Relaxed crystal structures

NbP2Se7 (R-3c), relaxed in r2SCAN+rVV10:
{"group": "R-3c", "cell": {"a": 9.648, "c": 20.158}, "sites": [["Nb", "6a", 0, 0, 0.25], ["P", "12c", 0, 0, 0.1173], ["Se", "6b", 0, 0, 0], ["Se", "36f", 0.0461, 0.2263, 0.1675]]}

NbP2Se7 (C2/m), relaxed in r2SCAN+rVV10:
{"group": "C2/m", "cell": {"a": 13.265, "b": 11.413, "c": 7.095, "beta": 98.64}, "sites": [["Nb", "4g", 0, 0.1277, 0], ["P", "8j", -0.0212, 0.3359, -0.353], ["Se", "8j", 0.1097, 0.3127, -0.1406], ["Se", "8j", -0.1332, 0.2034, -0.3163], ["Se", "4i", -0.1201, 0.5, -0.3556], ["Se", "4i", 0.0597, 0, -0.2694], ["Se", "4i", 0.1692, 0, 0.0119]]}

NbP2Se7 (C2/m), relaxed in r2SCAN+rVV10:
{"group": "C2/m", "cell": {"a": 17.655, "b": 19.455, "c": 7.502, "beta": 120.33}, "sites": [["Nb", "4g", 0, 0.0754, 0], ["Nb", "4g", 0.5, 0.0751, 0], ["P", "8j", 0.1561, 0.1945, 0.0569], ["P", "8j", 0.3672, 0.1943, 0.0497], ["Se", "8j", 0.1123, 0.1747, 0.2704], ["Se", "8j", 0.5033, 0.1767, 0.2585], ["Se", "8j", 0.0856, 0.1261, -0.204], ["Se", "8j", 0.3256, 0.1249, -0.2085], ["Se", "8j", 0.3046, 0.1865, 0.2517], ["Se", "4i", 0.1432, 0, 0.1755], ["Se", "4i", 0.431, 0, 0.172], ["Se", "4i", 0.0638, 0, 0.3416], ["Se", "4i", 0.5817, 0, 0.3419]]}

NbP2Se7 (F222), relaxed in r2SCAN+rVV10:
{"group": "F222", "cell": {"a": 22.828, "b": 11.297, "c": 8.285}, "sites": [["Nb", "8e", 0.0645, 0, 0], ["P", "16k", 0.1706, 0.1882, 0.1458], ["Se", "16k", 0.002, 0.1011, 0.2274], ["Se", "16k", 0.1578, 0.0095, 0.226], ["Se", "16k", 0.1021, 0.2305, -0.025], ["Se", "8h", 0.25, 0.25, -0.0016]]}

NbP2Se7 (Cccm), relaxed in r2SCAN+rVV10:
{"group": "Cccm", "cell": {"a": 11.319, "b": 8.217, "c": 23.007}, "sites": [["Nb", "8i", 0, 0, 0.1861], ["P", "16m", 0.1843, 0.1487, 0.0807], ["Se", "16m", 0.1009, 0.2291, 0.2484], ["Se", "16m", 0.0081, 0.2335, 0.0951], ["Se", "16m", 0.2314, -0.023, 0.1481], ["Se", "8l", 0.2335, 0.003, 0]]}

NbP2Se7 (Pbam), relaxed in r2SCAN+rVV10:
{"group": "Pbam", "cell": {"a": 13.066, "b": 7.039, "c": 11.456}, "sites": [["Nb", "4e", 0, 0, 0.1282], ["P", "8i", -0.0204, 0.3457, 0.339], ["Se", "8i", 0.1117, 0.1716, 0.3136], ["Se", "8i", -0.1298, 0.2856, 0.202], ["Se", "4h", -0.1219, 0.3166, 0.5], ["Se", "4g", 0.0638, 0.2845, 0], ["Se", "4g", 0.1705, 0.0263, 0]]}

NbP2Se7 (Cmce), relaxed in r2SCAN+rVV10:
{"group": "Cmce", "cell": {"a": 22.977, "b": 13.087, "c": 6.92}, "sites": [["Nb", "8d", 0.064, 0, 0], ["P", "16g", 0.1724, -0.0161, 0.3369], ["Se", "16g", 0.1532, 0.1197, 0.1786], ["Se", "16g", 0.1016, -0.1238, 0.2984], ["Se", "8e", 0.25, -0.1153, 0.25], ["Se", "8f", 0, 0.0668, 0.2857], ["Se", "8f", 0, 0.1704, 0.0181]]}

NbP2Se7 (Pbam), relaxed in r2SCAN+rVV10:
{"group": "Pbam", "cell": {"a": 13.984, "b": 6.475, "c": 11.202}, "sites": [["Nb", "4e", 0, 0, 0.1322], ["P", "8i", 0.0785, 0.479, 0.3336], ["Se", "8i", 0.1119, 0.1546, 0.3177], ["Se", "8i", -0.1324, 0.2932, 0.2022], ["Se", "4h", -0.1335, 0.3604, 0.5], ["Se", "4g", 0.0619, 0.3054, 0], ["Se", "4g", 0.1595, 0.0208, 0]]}

NbP2Se7 (C2/m), no spin, relaxed in r2SCAN+rVV10:
{"group": "C2/m", "cell": {"a": 13.993, "b": 11.203, "c": 6.49, "beta": 97.77}, "sites": [["Nb", "4g", 0, 0.1319, 0], ["P", "8j", 0.0792, 0.3323, 0.5434], ["Se", "4i", 0.061, 0, 0.7117], ["Se", "4i", 0.1605, 0, 0.0221], ["Se", "4i", 0.3673, 0, 0.6014], ["Se", "8j", 0.114, 0.3156, 0.8769], ["Se", "8j", 0.1344, 0.2027, 0.3307]]}

NbP2Se7 (Cccm), no spin, relaxed in r2SCAN+rVV10:
{"group": "Cccm", "cell": {"a": 10.788, "b": 8.212, "c": 22.352}, "sites": [["Nb", "8i", 0, 0, 0.1834], ["P", "16m", 0.18, 0.3472, 0.0846], ["Se", "16m", 0.1058, 0.2262, 0.248], ["Se", "16m", -0.0013, 0.2363, 0.092], ["Se", "16m", 0.2449, -0.0337, 0.1471], ["Se", "8l", 0.2856, 0.0069, 0]]}

NbP2Se7 (C2/m), no spin, relaxed in r2SCAN+rVV10:
{"group": "C2/m", "cell": {"a": 17.218, "b": 18.253, "c": 7.801, "beta": 115.82}, "sites": [["Nb", "4g", 0, 0.0816, 0], ["Nb", "4g", 0.5, 0.0816, 0], ["P", "8j", 0.1093, 0.243, -0.152], ["P", "8j", 0.3285, 0.2436, -0.1611], ["Se", "8j", 0.1178, 0.1736, 0.2777], ["Se", "8j", 0.4921, 0.1759, 0.2665], ["Se", "8j", 0.0864, 0.1273, -0.2146], ["Se", "8j", 0.3282, 0.1275, -0.2209], ["Se", "8j", 0.3023, 0.2024, 0.2597], ["Se", "4i", 0.1404, 0, 0.1314], ["Se", "4i", 0.4099, 0, 0.1281], ["Se", "4i", 0.0634, 0, 0.311], ["Se", "4i", 0.5572, 0, 0.3106]]}

NbP2Se7 (C2/m), relaxed in r2SCAN+rVV10:
{"group": "C2/m", "cell": {"a": 13.993, "b": 11.203, "c": 6.49, "beta": 97.76}, "sites": [["Nb", "4g", 0, 0.1319, 0], ["P", "8j", 0.0792, 0.3323, 0.5433], ["Se", "4i", 0.061, 0, 0.7117], ["Se", "4i", 0.1605, 0, 0.022], ["Se", "4i", 0.3673, 0, 0.6014], ["Se", "8j", 0.114, 0.3156, 0.8768], ["Se", "8j", 0.1344, 0.2027, 0.3307]]}

NbP2Se7 (Pmc21), relaxed in r2SCAN+rVV10:
{"group": "Pmc2_1", "cell": {"a": 11.452, "b": 7.06, "c": 12.996}, "sites": [["Nb", "4c", 0.1284, 0.1941, 0], ["P", "4c", 0.3382, 0.1549, 0.4815], ["P", "4c", 0.3384, 0.4636, 0.5216], ["Se", "2a", 0, 0.0894, 0.5618], ["Se", "2a", 0, 0.1671, 0.1701], ["Se", "2a", 0, 0.2295, 0.8289], ["Se", "2a", 0, 0.4812, 0.9399], ["Se", "2b", 0.5, 0.1242, 0.3806], ["Se", "2b", 0.5, 0.4915, 0.6228], ["Se", "4c", 0.2035, 0.4736, 0.133], ["Se", "4c", 0.2026, 0.0941, 0.37], ["Se", "4c", 0.3112, 0.0157, 0.1154], ["Se", "4c", 0.3145, 0.3607, 0.8892]]}
